Relaxed surfaces of FeGaB (Cmcm)

Miller indices refer to the conventional cell with roughly a = 2.9 Å, b = 14.7 Å, c = 2.9 Å. A slab's termination, or an adsorbate's site, needn't be the most stable one. Unless it was free, the lattice is the bulk crystal's, which may come from another functional.

A (010) slab (4 B, 4 Fe and 4 Ga atoms, net moment 8 μB), relaxed in r2SCAN with the first 4 atoms held:
12
Lattice="2.9847 0 0 0 3.0383 0 0 0 26.1796" pbc="T T F"
Fe 1.492 0.76 10.827
Ga 0 2.279 12.313
Ga 1.492 0.76 13.867
Fe 0 2.279 15.353
Ga 0 0.76 6.917
Fe 1.492 2.279 8.596
B 0 0.76 9.234
B 0 2.279 10.109
B 1.492 0.76 16.07
B 1.492 2.279 16.945
Fe 0 0.76 17.584
Ga 1.492 2.279 19.262
